Relaxed point defects in LuIn3O6 (R32)

Each is one defect in a periodic cell, named by the atoms that it adds and removes. Nearby atoms may have rearranged, and its site needn't be the most stable one. Unless it was free, the lattice is the bulk crystal's, which may come from another functional.

O in place of one Lu atom (In36Lu11O73, charge -3), loosely relaxed in r2SCAN:
120
Lattice="8.3126 4.7993 0 8.3126 -4.7993 0 2.7709 -1.5998 -19.4977" pbc="T T T"
O 10.185 -4.971 -19.456
O 10.294 1.827 -19.427
O 4.286 -1.146 -19.21
Lu 11.12 -3.208 -18.63
Lu 8.297 1.56 -18.558
Lu 8.148 -1.735 -17.926
Lu 13.85 -1.416 -17.924
Lu 11.086 3.118 -17.741
O 9.439 -3.224 -16.957
O 14.951 -3.174 -16.98
O 11.896 -1.793 -16.97
O 9.084 0.123 -16.963
O 11.885 -4.615 -16.933
O 17.403 -1.794 -16.929
O 6.4 -1.676 -16.793
O 14.751 0.099 -16.811
O 12.053 1.553 -16.791
In 8.329 -4.805 -16.056
In 11.015 -0.066 -16.092
In 5.523 0.039 -16.109
In 13.829 1.593 -15.61
In 11.072 -3.208 -15.454
In 8.277 1.578 -15.442
O 9.974 -4.803 -14.508
O 7.452 -3.399 -14.476
O 13.004 -3.37 -14.516
O 10.244 -1.465 -14.513
O 15.841 -1.471 -14.456
O 4.709 -1.443 -14.507
O 7.176 0.047 -14.466
O 12.717 0.006 -14.5
O 10.181 1.385 -14.467
In 8.267 -1.609 -13.729
In 13.858 -1.583 -13.727
In 11.08 3.157 -13.716
In 5.516 -0.007 -13.009
In 11.077 -0.02 -13.003
In 16.624 -0.005 -12.985
O 9.125 -3.027 -12.118
O 14.649 -3.031 -12.114
O 6.653 -1.588 -12.106
O 12.202 -1.604 -12.114
O 3.585 -0.192 -12.111
O 9.135 -0.204 -12.114
O 14.681 -0.196 -12.1
O 11.883 1.76 -12.108
O 9.437 3.205 -12.104
In 11.08 -3.208 -11.304
In 8.306 1.587 -11.326
In 13.85 1.591 -11.32
In 8.312 -1.606 -10.597
In 13.855 -1.609 -10.594
In 11.081 3.192 -10.588
O 10.268 -4.625 -9.731
O 7.191 -3.207 -9.737
O 12.731 -3.207 -9.73
O 4.723 -1.791 -9.733
O 10.262 -1.793 -9.725
O 15.809 -1.791 -9.732
O 7.499 0.174 -9.74
O 13.039 0.173 -9.737
O 9.959 1.587 -9.739
In 5.548 -0.009 -8.895
In 11.087 -0.009 -8.896
In 16.63 -0.008 -8.891
In 11.095 -3.21 -8.177
In 8.324 1.595 -8.187
In 13.861 1.593 -8.185
O 6.378 -1.424 -7.361
O 11.919 -1.421 -7.359
O 9.447 -0.01 -7.351
O 14.991 -0.008 -7.359
O 6.372 1.406 -7.36
O 11.908 1.413 -7.354
O 9.154 3.375 -7.353
O 9.142 -3.389 -7.346
O 3.903 -0.018 -7.348
In 8.325 -1.608 -6.494
In 13.874 -1.609 -6.499
In 11.1 3.184 -6.46
In 5.551 -0.018 -5.767
In 11.105 -0.001 -5.772
In 16.644 -0.014 -5.763
O 7.496 -3.029 -4.976
O 4.448 -1.641 -4.965
O 9.992 -1.628 -4.978
O 1.98 -0.18 -4.962
O 7.516 -0.184 -4.967
O 13.065 -0.181 -4.966
O 4.744 1.786 -5
O 10.277 1.768 -4.954
O 7.207 3.169 -4.994
In 11.133 -3.211 -4.084
In 8.329 1.591 -4.049
In 13.872 1.579 -4.028
In 8.351 -1.627 -3.4
In 13.9 -1.608 -3.381
In 2.78 -1.587 -3.313
O 3.758 0.181 -2.674
O 9.485 -3.2 -2.555
O 11.964 -1.816 -2.561
O 9.117 0.15 -2.556
O 9.102 3.032 -2.619
O 6.437 -1.84 -2.545
O 14.699 0.15 -2.527
O 6.714 1.635 -2.527
O 12.21 1.583 -2.542
Lu 11.058 -0.054 -1.593
Lu 5.663 -0.044 -1.599
Lu 8.343 -4.746 -1.505
Lu 11.195 -3.282 -0.96
Lu 13.796 1.587 -0.859
Lu 8.398 1.677 -0.859
O 2.033 -0.536 -0.682
O 4.938 -1.395 -0.086
O 10.24 1.227 -0.081
O 10.309 -1.508 -0.039
O 12.724 -0.063 -0.004
O 7.273 0.057 0.001
O 4.797 1.403 -0.033

O in place of one Lu atom (In36Lu11O73, charge -2, atomic moments summing to 0.9 μB), loosely relaxed in r2SCAN:
120
Lattice="8.3126 4.7993 0 8.3126 -4.7993 0 2.7709 -1.5998 -19.4977" pbc="T T T"
Lu 11.126 -3.197 -18.599
O 4.911 -1.16 -18.628
Lu 8.285 1.57 -18.564
Lu 8.166 -1.73 -17.948
Lu 13.85 -1.385 -17.908
Lu 11.143 3.084 -17.86
O 9.436 -3.232 -17.004
O 14.949 -3.161 -16.995
O 11.898 -1.79 -16.978
O 17.478 -1.794 -16.971
O 9.088 0.124 -17.003
O 11.853 -4.623 -16.926
O 12.082 1.523 -16.86
O 6.423 -1.653 -16.775
O 14.783 0.129 -16.842
In 8.355 -4.822 -16.074
In 11.015 -0.054 -16.101
In 5.504 0.067 -16.093
In 13.828 1.58 -15.606
In 8.293 1.579 -15.461
In 11.059 -3.202 -15.449
O 9.967 -4.794 -14.519
O 7.457 -3.393 -14.505
O 12.996 -3.366 -14.524
O 10.234 -1.456 -14.539
O 15.845 -1.47 -14.493
O 4.711 -1.446 -14.534
O 7.173 0.049 -14.495
O 12.718 -0.001 -14.525
O 10.195 1.385 -14.498
In 8.262 -1.606 -13.735
In 13.863 -1.585 -13.734
In 11.08 3.163 -13.735
In 5.515 -0.009 -13.013
In 11.075 -0.021 -13.015
In 16.622 -0.001 -13
O 9.122 -3.025 -12.131
O 14.65 -3.031 -12.132
O 6.65 -1.59 -12.121
O 12.199 -1.605 -12.131
O 3.583 -0.195 -12.128
O 9.131 -0.202 -12.131
O 14.68 -0.197 -12.119
O 11.883 1.761 -12.13
O 9.434 3.202 -12.125
In 11.078 -3.21 -11.315
In 8.304 1.587 -11.336
In 13.847 1.59 -11.33
In 8.311 -1.607 -10.608
In 13.851 -1.612 -10.607
In 11.077 3.188 -10.606
O 10.266 -4.629 -9.74
O 7.187 -3.208 -9.744
O 12.728 -3.209 -9.737
O 4.717 -1.796 -9.738
O 10.259 -1.795 -9.731
O 15.804 -1.795 -9.74
O 7.493 0.171 -9.744
O 13.035 0.17 -9.744
O 9.957 1.586 -9.745
In 5.542 -0.013 -8.906
In 11.084 -0.011 -8.904
In 16.626 -0.012 -8.909
In 11.09 -3.212 -8.19
In 8.319 1.589 -8.2
In 13.857 1.59 -8.197
O 6.372 -1.43 -7.354
O 11.912 -1.426 -7.352
O 14.985 -0.012 -7.354
O 9.147 3.369 -7.354
O 9.138 -3.391 -7.344
O 3.899 -0.017 -7.343
O 9.443 -0.012 -7.343
O 6.368 1.407 -7.35
O 11.907 1.409 -7.342
In 8.32 -1.613 -6.491
In 13.866 -1.611 -6.5
In 11.093 3.183 -6.474
In 5.556 -0.017 -5.787
In 11.093 -0.01 -5.782
In 16.637 -0.017 -5.794
O 7.499 -3.043 -4.954
O 9.983 -1.631 -4.957
O 7.51 -0.188 -4.953
O 13.05 -0.19 -4.956
O 4.724 1.766 -4.975
O 7.21 3.178 -4.957
O 4.441 -1.623 -4.946
O 1.962 -0.201 -4.945
O 10.277 1.765 -4.932
In 11.101 -3.231 -4.076
In 8.331 1.59 -4.041
In 13.865 1.582 -4.048
In 8.351 -1.619 -3.39
In 13.852 -1.637 -3.4
In 2.803 -1.617 -3.341
O 3.654 0.163 -2.579
O 9.463 -3.232 -2.538
O 6.439 -1.852 -2.531
O 11.933 -1.822 -2.536
O 14.625 0.137 -2.539
O 9.114 0.157 -2.541
O 6.713 1.638 -2.535
O 12.247 1.596 -2.514
O 9.172 3.027 -2.52
Lu 16.537 -0.003 -1.691
Lu 5.625 -0.042 -1.627
Lu 11.072 -0.012 -1.593
Lu 11.167 -3.23 -0.946
Lu 8.357 1.629 -0.847
Lu 13.845 1.603 -0.837
O 1.768 -0.325 -0.254
O 7.609 -3.424 -0.051
O 4.89 -1.391 -0.104
O 10.224 1.249 -0.077
O 4.802 1.42 -0.078
O 10.299 -1.499 -0.038
O 7.234 0.012 -0.005
O 12.727 -0.026 -0.002
O 7.469 3.425 -0.019

O in place of one Lu atom (In36Lu11O73, charge -4, atomic moments summing to 0.9 μB), loosely relaxed in r2SCAN:
120
Lattice="8.3126 4.7993 0 8.3126 -4.7993 0 2.7709 -1.5998 -19.4977" pbc="T T T"
O 10.261 -4.931 -19.451
O 15.473 -1.642 -19.48
O 10.241 1.847 -19.453
O 9.979 -1.499 -19.389
O 7.521 -0.15 -19.45
Lu 11.1 -3.154 -18.581
Lu 8.312 1.621 -18.513
Lu 13.843 -1.349 -17.962
Lu 2.987 -1.656 -17.909
Lu 8.146 -1.686 -17.877
O 11.929 -4.577 -16.933
O 9.455 -3.18 -16.914
O 14.969 -3.084 -16.932
O 17.536 -1.763 -16.938
O 11.914 -1.744 -16.939
O 9.088 0.157 -16.911
O 6.347 -1.613 -16.795
O 14.806 0.139 -16.812
O 12.108 1.547 -16.805
In 8.396 -4.811 -16.06
In 11.027 -0.022 -16.06
In 5.552 0.123 -16.06
In 5.551 -3.176 -15.593
In 11.098 -3.172 -15.433
In 8.329 1.634 -15.426
O 10.01 -4.765 -14.476
O 7.493 -3.357 -14.474
O 13.023 -3.327 -14.478
O 4.743 -1.403 -14.473
O 10.271 -1.425 -14.479
O 12.751 0.044 -14.469
O 15.873 -1.426 -14.444
O 7.212 0.091 -14.443
O 10.224 1.423 -14.438
In 2.804 -1.604 -13.685
In 8.293 -1.573 -13.688
In 13.891 -1.542 -13.694
In 8.34 -4.765 -12.969
In 5.551 0.031 -12.972
In 11.103 0.018 -12.967
O 9.14 -2.988 -12.098
O 14.684 -2.992 -12.091
O 6.681 -1.553 -12.077
O 12.233 -1.572 -12.093
O 3.616 -0.164 -12.085
O 9.159 -0.152 -12.07
O 14.713 -0.155 -12.068
O 11.905 1.796 -12.071
O 9.454 3.233 -12.068
In 5.559 -3.167 -11.283
In 11.105 -3.181 -11.287
In 8.324 1.628 -11.212
In 13.875 -1.588 -10.557
In 2.783 -1.575 -10.544
In 8.339 -1.558 -10.549
O 10.31 -1.787 -9.751
O 10.276 -4.578 -9.737
O 7.194 -3.154 -9.705
O 12.755 -3.188 -9.695
O 4.737 -1.754 -9.693
O 15.803 -1.784 -9.679
O 7.517 0.205 -9.686
O 13.051 0.203 -9.718
O 9.986 1.632 -9.656
In 8.303 -4.772 -8.911
In 11.106 -0.011 -8.878
In 5.581 0.031 -8.842
In 11.082 -3.187 -8.154
In 5.533 -3.191 -8.144
In 8.417 1.603 -7.969
O 9.431 -0.208 -7.496
O 9.168 3.536 -7.445
O 9.132 -3.37 -7.319
O 6.34 -1.417 -7.301
O 11.931 -1.417 -7.326
O 3.896 0.006 -7.309
O 14.971 0.003 -7.338
O 6.4 1.419 -7.28
O 11.9 1.425 -7.303
In 8.291 -1.627 -6.443
In 13.86 -1.593 -6.438
In 11.059 3.212 -6.445
In 16.624 -0.025 -5.761
In 5.525 -0.018 -5.72
In 11.039 0.035 -5.735
O 9.582 1.732 -5.738
O 7.455 -3.058 -4.931
O 4.373 -1.633 -4.903
O 9.947 -1.632 -4.942
O 1.953 -0.218 -4.884
O 7.466 -0.212 -4.903
O 13.058 -0.179 -4.943
O 4.702 1.766 -4.932
O 7.177 3.201 -4.907
In 11.091 -3.191 -4.012
In 8.35 1.577 -3.984
In 13.823 1.579 -3.972
O 10.774 1.185 -3.905
In 8.29 -1.634 -3.363
In 13.859 -1.589 -3.338
In 2.804 -1.551 -3.214
O 9.462 -3.184 -2.533
O 6.386 -1.811 -2.498
O 11.913 -1.767 -2.52
O 3.649 0.217 -2.493
O 14.632 0.179 -2.469
O 6.67 1.665 -2.482
O 9.129 3.053 -2.51
O 8.9 0.093 -2.365
O 12.309 1.727 -2.328
Lu 10.997 0.066 -1.696
Lu 8.314 -4.743 -1.551
Lu 5.615 -0.017 -1.526
Lu 11.114 -3.19 -0.834
Lu 13.826 1.608 -0.753
Lu 8.33 1.667 -0.807
O 1.561 0.142 -0.061
O 10.236 1.325 -0.104
O 4.912 -1.369 -0.003
O 10.263 -1.419 -0.002

O in place of one In atom (In35Lu12O73, charge +1), loosely relaxed in r2SCAN:
120
Lattice="8.3126 4.7993 0 8.3126 -4.7993 0 2.7709 -1.5998 -19.4977" pbc="T T T"
Lu 11.071 -3.198 -18.603
Lu 8.305 1.594 -18.628
Lu 13.859 1.592 -18.459
Lu 2.782 -1.593 -17.934
Lu 8.301 -1.593 -17.935
Lu 13.845 -1.639 -17.913
O 6.349 -1.632 -17.198
O 14.85 0.089 -17.169
O 12.097 1.51 -17.168
O 11.894 -4.585 -16.98
O 14.979 -3.24 -16.988
O 17.455 -1.806 -16.987
O 9.129 0.19 -17.007
O 9.417 -3.191 -16.93
O 11.889 -1.73 -16.945
In 16.642 -0.051 -16.164
In 11.061 0.056 -16.183
In 5.537 -0.079 -16.127
In 8.31 1.572 -15.479
In 11.095 -3.177 -15.439
O 14.096 1.324 -15.061
O 13.047 -3.316 -14.557
O 7.211 -0.007 -14.554
O 13.273 0.328 -14.555
O 10.314 1.384 -14.565
O 9.875 -4.734 -14.541
O 7.121 -3.489 -14.534
O 10.32 -1.359 -14.535
O 15.858 -1.441 -14.543
O 4.672 -1.263 -14.534
In 2.781 -1.596 -13.751
In 8.312 -1.539 -13.672
In 13.958 -1.66 -13.637
In 5.515 -0.009 -12.998
In 16.678 -0.093 -12.919
In 10.998 0.041 -12.92
O 9.095 -3.011 -12.255
O 6.667 -1.615 -12.171
O 12.228 -1.536 -12.234
O 3.547 -0.163 -12.156
O 11.927 1.772 -12.186
O 9.472 3.113 -12.165
O 14.663 -3.056 -12.111
O 9.092 -0.184 -12.108
O 14.732 -0.227 -12.11
In 11.079 -3.171 -11.334
In 13.862 1.579 -11.312
In 8.295 1.588 -11.237
In 2.776 -1.595 -10.588
In 8.281 -1.609 -10.56
In 13.852 -1.598 -10.541
O 10.228 -4.603 -9.802
O 7.18 -3.22 -9.763
O 12.708 -3.201 -9.778
O 4.73 -1.784 -9.772
O 10.265 -1.776 -9.807
O 13.017 0.185 -9.769
O 15.807 -1.789 -9.73
O 7.482 0.173 -9.728
O 9.963 1.599 -9.747
In 5.525 -0.002 -8.889
In 11.074 -0.001 -8.885
In 16.62 -0.005 -8.876
In 11.071 -3.202 -8.2
In 13.844 1.601 -8.18
In 8.309 1.597 -8.148
O 9.125 -3.374 -7.356
O 6.356 -1.419 -7.352
O 11.897 -1.421 -7.368
O 3.88 -0.008 -7.367
O 9.432 -0.016 -7.352
O 14.969 -0.005 -7.353
O 6.342 1.423 -7.349
O 11.894 1.419 -7.345
O 9.136 3.385 -7.347
In 8.302 -1.606 -6.478
In 13.843 -1.599 -6.48
In 11.082 3.197 -6.476
In 5.534 0 -5.784
In 11.076 -0.003 -5.78
In 16.622 -0.004 -5.778
O 7.484 -3.029 -4.937
O 4.42 -1.604 -4.933
O 9.96 -1.606 -4.934
O 1.948 -0.176 -4.933
O 7.487 -0.177 -4.937
O 13.026 -0.18 -4.939
O 4.709 1.774 -4.94
O 10.251 1.773 -4.937
O 7.187 3.194 -4.94
In 8.307 1.599 -4.054
In 13.848 1.592 -4.056
In 11.08 -3.202 -4.049
In 8.31 -1.602 -3.385
In 13.849 -1.603 -3.381
In 11.081 3.196 -3.376
O 9.449 -3.162 -2.491
O 6.389 -1.812 -2.499
O 11.925 -1.807 -2.498
O 3.567 0.163 -2.504
O 9.088 0.167 -2.492
O 14.63 0.169 -2.503
O 6.683 1.633 -2.507
O 12.202 1.615 -2.505
O 9.151 3.009 -2.508
Lu 8.301 -4.791 -1.64
Lu 5.552 0 -1.643
Lu 11.065 -0.015 -1.629
Lu 11.09 -3.235 -0.88
Lu 8.329 1.627 -0.885
Lu 13.82 1.604 -0.893
O 4.773 1.433 -0.064
O 7.478 -3.367 0
O 4.721 -1.392 -0.024
O 10.247 -1.437 0.001
O 1.61 -0.032 -0.025
O 7.188 0.005 -0.011
O 12.696 -0.037 -0.028
O 10.281 1.39 -0.005
O 7.453 3.421 -0.049

O in place of one In atom (In35Lu12O73, charge -1), loosely relaxed in r2SCAN:
120
Lattice="8.3126 4.7993 0 8.3126 -4.7993 0 2.7709 -1.5998 -19.4977" pbc="T T T"
Lu 11.077 -3.196 -18.615
Lu 8.301 1.595 -18.611
Lu 13.84 1.585 -18.419
Lu 2.736 -1.574 -17.918
Lu 8.315 -1.603 -17.929
Lu 13.853 -1.638 -17.916
O 6.363 -1.618 -17.221
O 14.83 0.068 -17.221
O 12.031 1.519 -17.22
O 11.93 -4.595 -16.995
O 14.964 -3.261 -16.996
O 9.45 -3.212 -16.979
O 17.407 -1.764 -16.982
O 11.889 -1.746 -16.968
O 9.135 0.181 -16.998
In 11.09 0.058 -16.173
In 5.547 -0.116 -16.114
In 16.548 0.032 -16.109
In 11.094 -3.201 -15.465
In 8.291 1.585 -15.485
O 9.971 -4.788 -14.55
O 10.265 1.391 -14.551
O 7.558 -3.453 -14.486
O 13.035 -3.364 -14.536
O 15.804 -1.464 -14.534
O 4.67 -1.417 -14.509
O 10.349 -1.378 -14.547
O 7.195 -0.019 -14.546
O 12.94 0.289 -14.533
O 13.764 1.444 -14.504
In 8.309 -1.622 -13.731
In 11.061 3.187 -13.715
In 13.913 -1.645 -13.646
In 8.343 -4.808 -12.992
In 5.535 -0.028 -13.002
In 11.02 0.014 -12.963
O 12.221 -1.565 -12.19
O 14.657 -3.054 -12.107
O 9.154 -3.004 -12.149
O 6.674 -1.604 -12.132
O 3.587 -0.184 -12.121
O 9.1 -0.185 -12.133
O 14.702 -0.226 -12.114
O 11.871 1.761 -12.129
O 9.433 3.181 -12.141
In 13.853 1.586 -11.359
In 11.097 -3.194 -11.31
In 8.3 1.594 -11.278
In 8.302 -1.61 -10.591
In 13.857 -1.594 -10.562
In 11.083 3.196 -10.585
O 7.183 -3.216 -9.758
O 4.728 -1.786 -9.758
O 10.27 -1.778 -9.758
O 13.021 0.184 -9.76
O 10.258 -4.618 -9.748
O 12.724 -3.194 -9.748
O 15.805 -1.791 -9.726
O 7.492 0.173 -9.731
O 9.952 1.598 -9.736
In 5.536 -0.006 -8.898
In 11.077 0 -8.889
In 16.623 -0.002 -8.892
In 11.079 -3.201 -8.187
In 8.309 1.597 -8.168
In 13.85 1.599 -8.205
O 6.36 -1.423 -7.353
O 11.904 -1.42 -7.354
O 3.89 -0.01 -7.353
O 14.97 -0.007 -7.355
O 9.126 -3.377 -7.348
O 9.433 -0.01 -7.343
O 6.352 1.418 -7.344
O 11.899 1.42 -7.346
O 9.136 3.382 -7.346
In 8.305 -1.605 -6.48
In 13.851 -1.603 -6.476
In 11.083 3.195 -6.474
In 5.537 -0.007 -5.785
In 11.078 -0.005 -5.781
In 16.623 -0.003 -5.784
O 7.483 -3.03 -4.945
O 4.422 -1.611 -4.938
O 9.962 -1.611 -4.942
O 1.95 -0.176 -4.939
O 7.488 -0.182 -4.943
O 13.028 -0.182 -4.942
O 4.713 1.769 -4.947
O 10.249 1.771 -4.941
O 7.192 3.192 -4.947
In 11.085 -3.206 -4.039
In 8.305 1.595 -4.043
In 13.85 1.589 -4.043
In 8.311 -1.609 -3.379
In 13.849 -1.607 -3.369
In 11.078 3.194 -3.366
O 9.453 -3.17 -2.507
O 6.386 -1.819 -2.512
O 11.921 -1.821 -2.521
O 3.572 0.158 -2.513
O 9.083 0.167 -2.508
O 14.627 0.172 -2.519
O 6.685 1.628 -2.524
O 12.2 1.61 -2.519
O 9.146 3.014 -2.519
Lu 8.296 -4.783 -1.628
Lu 5.559 -0.009 -1.634
Lu 11.062 -0.026 -1.63
Lu 11.098 -3.252 -0.859
Lu 8.333 1.639 -0.868
Lu 13.796 1.599 -0.866
O 12.697 -0.078 -0.076
O 4.788 1.434 -0.077
O 7.432 3.428 -0.069
O 7.467 -3.354 -0.03
O 10.244 -1.45 -0.034
O 4.716 -1.384 -0.045
O 1.587 -0.018 -0.033
O 7.201 0.005 -0.032
O 10.283 1.381 -0.035

O in place of one In atom (In35Lu12O73, charge -3), loosely relaxed in r2SCAN:
120
Lattice="8.3126 4.7993 0 8.3126 -4.7993 0 2.7709 -1.5998 -19.4977" pbc="T T T"
Lu 11.059 -3.188 -18.608
Lu 8.287 1.612 -18.599
Lu 13.826 1.602 -18.4
Lu 2.718 -1.551 -17.906
Lu 8.307 -1.6 -17.928
Lu 13.834 -1.628 -17.908
O 6.337 -1.566 -17.267
O 14.867 0.076 -17.299
O 12.01 1.523 -17.249
O 11.836 -1.741 -17.064
O 11.932 -4.572 -17.042
O 9.428 -3.229 -17.04
O 14.953 -3.244 -17.021
O 17.387 -1.731 -17.026
O 9.126 0.193 -17.038
In 11.063 0.057 -16.172
In 8.203 -4.73 -16.061
In 5.529 -0.084 -16.08
In 8.304 1.61 -15.487
In 11.101 -3.177 -15.448
O 10.056 -4.82 -14.583
O 13.065 -3.252 -14.566
O 10.199 -1.432 -14.592
O 12.424 -0.258 -14.579
O 7.217 0.039 -14.556
O 10.23 1.423 -14.567
O 7.697 -3.433 -14.469
O 15.906 -1.471 -14.521
O 4.706 -1.228 -14.507
O 13.745 0.519 -14.362
In 2.845 -1.636 -13.776
In 8.254 -1.616 -13.754
In 13.963 -1.53 -13.673
In 8.426 -4.783 -13.018
In 5.523 0.043 -13.038
In 11.008 -0.028 -13.004
O 9.184 -2.995 -12.078
O 14.673 -3.032 -12.098
O 6.673 -1.572 -12.124
O 12.238 -1.547 -12.077
O 3.608 -0.156 -12.073
O 9.107 -0.174 -12.119
O 11.886 1.747 -12.143
O 9.483 3.192 -12.126
O 14.865 -0.256 -11.955
In 13.884 1.548 -11.484
In 11.12 -3.176 -11.286
In 8.321 1.62 -11.306
In 2.801 -1.599 -10.62
In 8.311 -1.604 -10.609
In 13.876 -1.596 -10.558
O 4.745 -1.783 -9.758
O 10.286 -4.627 -9.7
O 7.202 -3.193 -9.729
O 12.747 -3.18 -9.685
O 10.264 -1.774 -9.698
O 15.822 -1.81 -9.679
O 7.513 0.175 -9.713
O 13.036 0.194 -9.749
O 9.975 1.613 -9.72
In 8.322 -4.796 -8.917
In 5.551 -0.012 -8.911
In 11.095 0.007 -8.906
In 5.549 -3.195 -8.252
In 11.086 -3.197 -8.176
In 8.324 1.598 -8.179
O 9.135 -3.375 -7.32
O 6.359 -1.423 -7.337
O 11.91 -1.413 -7.329
O 3.898 -0.005 -7.328
O 9.442 0.001 -7.323
O 14.976 0.003 -7.346
O 6.367 1.417 -7.32
O 11.916 1.425 -7.331
O 9.139 3.384 -7.322
In 2.775 -1.602 -6.478
In 8.306 -1.598 -6.485
In 13.86 -1.595 -6.481
In 8.31 -4.795 -5.793
In 5.536 0.002 -5.789
In 11.084 0.004 -5.786
O 7.481 -3.022 -4.936
O 4.42 -1.598 -4.924
O 9.959 -1.597 -4.936
O 1.949 -0.17 -4.931
O 7.487 -0.173 -4.937
O 13.029 -0.174 -4.934
O 4.711 1.778 -4.94
O 10.251 1.777 -4.933
O 7.19 3.207 -4.938
In 11.077 -3.196 -4.037
In 8.301 1.607 -4.041
In 13.844 1.599 -4.035
In 8.301 -1.597 -3.375
In 13.841 -1.594 -3.362
In 11.072 3.204 -3.358
O 9.443 -3.16 -2.512
O 6.375 -1.809 -2.512
O 11.907 -1.81 -2.529
O 3.562 0.174 -2.519
O 9.072 0.18 -2.512
O 14.613 0.186 -2.517
O 6.679 1.638 -2.534
O 12.19 1.617 -2.52
O 9.134 3.025 -2.523
Lu 8.282 -4.769 -1.614
Lu 5.551 0.006 -1.627
Lu 11.049 -0.019 -1.619
Lu 8.323 1.653 -0.853
Lu 11.09 -3.246 -0.843
Lu 13.773 1.609 -0.839
O 7.454 -3.351 -0.053
O 4.689 -1.358 -0.075
O 10.233 -1.438 -0.056
O 12.68 -0.083 -0.101
O 1.573 -0.017 -0.057
O 7.183 0.014 -0.059
O 10.28 1.401 -0.058
O 4.786 1.457 -0.102
O 7.411 3.439 -0.089

O in place of one In atom (In35Lu12O73, charge -5), loosely relaxed in r2SCAN:
120
Lattice="8.3126 4.7993 0 8.3126 -4.7993 0 2.7709 -1.5998 -19.4977" pbc="T T T"
O 4.399 -1.625 -19.466
O 12.982 -0.238 -19.481
O 10.277 1.718 -19.46
O 15.482 -1.581 -19.434
O 10.078 -5.162 -19.323
O 13.33 -3.01 -19.299
Lu 11.209 -3.352 -18.975
Lu 13.851 1.559 -18.696
Lu 8.31 1.596 -18.637
Lu 8.401 -1.658 -18.059
Lu 11.085 3.142 -17.91
Lu 13.86 -1.597 -17.834
O 11.981 -4.639 -17.097
O 9.473 -3.283 -17.091
O 6.387 -1.785 -17.085
O 11.854 -1.785 -17.077
O 15.027 -3.226 -16.959
O 17.453 -1.841 -16.953
O 9.159 0.137 -17.035
O 14.774 0.225 -17.046
O 12.259 1.516 -17.02
In 8.372 -4.823 -16.174
In 5.579 -0.038 -16.196
In 11.088 -0.037 -16.173
In 11.108 -3.227 -15.618
In 5.592 -3.214 -15.521
In 8.339 1.562 -15.464
O 10.014 -4.812 -14.624
O 7.529 -3.393 -14.614
O 13.047 -3.405 -14.648
O 4.746 -1.452 -14.633
O 10.299 -1.462 -14.626
O 15.832 -1.437 -14.608
O 7.22 -0.039 -14.605
O 12.781 -0.027 -14.641
O 10.295 1.393 -14.603
In 13.875 -1.633 -13.762
In 2.8 -1.614 -13.729
In 8.358 -1.625 -13.748
In 8.343 -4.817 -13.051
In 5.564 -0.017 -13.064
In 11.125 -0.02 -13.056
O 14.719 -3.04 -12.25
O 9.171 -3.037 -12.217
O 6.696 -1.618 -12.228
O 12.231 -1.633 -12.247
O 3.62 -0.198 -12.203
O 9.17 -0.193 -12.213
O 14.695 -0.182 -12.241
O 11.928 1.771 -12.228
O 9.47 3.184 -12.215
In 5.567 -3.207 -11.329
In 11.116 -3.217 -11.304
In 8.347 1.587 -11.309
In 2.791 -1.603 -10.554
In 8.342 -1.621 -10.612
In 13.894 -1.593 -10.639
O 12.775 -3.198 -9.875
O 15.844 -1.781 -9.861
O 13.008 0.17 -9.909
O 10.249 -4.62 -9.8
O 7.212 -3.21 -9.82
O 4.771 -1.771 -9.845
O 10.291 -1.803 -9.804
O 7.535 0.171 -9.828
O 9.99 1.569 -9.802
In 11.126 -0.066 -8.89
In 5.613 0.049 -8.929
In 16.574 0.003 -8.813
In 5.465 -3.155 -8.176
In 11.094 -3.31 -8.121
In 8.42 1.662 -8.126
O 4.073 0.041 -7.501
O 14.84 -0.004 -7.505
O 11.927 -1.517 -7.362
O 6.379 -1.406 -7.437
O 9.419 -0.052 -7.402
O 11.904 1.266 -7.429
O 6.456 1.444 -7.372
O 9.139 -3.342 -7.347
O 8.955 3.471 -7.345
In 8.273 -1.593 -6.462
In 13.926 -1.591 -6.508
In 5.396 -0.083 -5.856
In 11.097 0.068 -5.848
In 8.593 -4.816 -5.607
O 7.288 -3.038 -5.208
O 2.362 -0.229 -5.226
O 4.76 1.787 -4.955
O 9.99 -1.582 -4.939
O 7.436 -0.224 -4.939
O 13.031 -0.178 -4.923
O 7.228 3.216 -4.91
O 10.206 1.61 -4.803
O 4.768 -1.334 -4.316
In 11.085 -3.277 -4.16
In 8.268 1.513 -4.076
In 13.893 1.552 -4.023
O 9.044 -3.884 -3.573
In 11.038 3.175 -3.643
In 8.403 -1.784 -3.362
In 13.833 -1.629 -3.42
O 11.869 -1.843 -2.519
O 9.066 0.107 -2.474
O 6.599 1.553 -2.529
O 12.172 1.583 -2.474
O 9.149 2.973 -2.49
O 6.522 -1.97 -2.393
O 14.607 0.063 -2.423
O 3.38 0.16 -2.439
Lu 5.455 -0.175 -1.912
Lu 8.378 -4.698 -1.696
Lu 11.03 -0.035 -1.618
O 9.113 -2.586 -1.439
Lu 8.251 1.582 -0.967
Lu 11.136 -3.216 -0.857
Lu 13.819 1.541 -0.901
O 4.685 -1.405 -0.112
O 7.192 -0.115 -0.112
O 4.824 1.406 -0.052
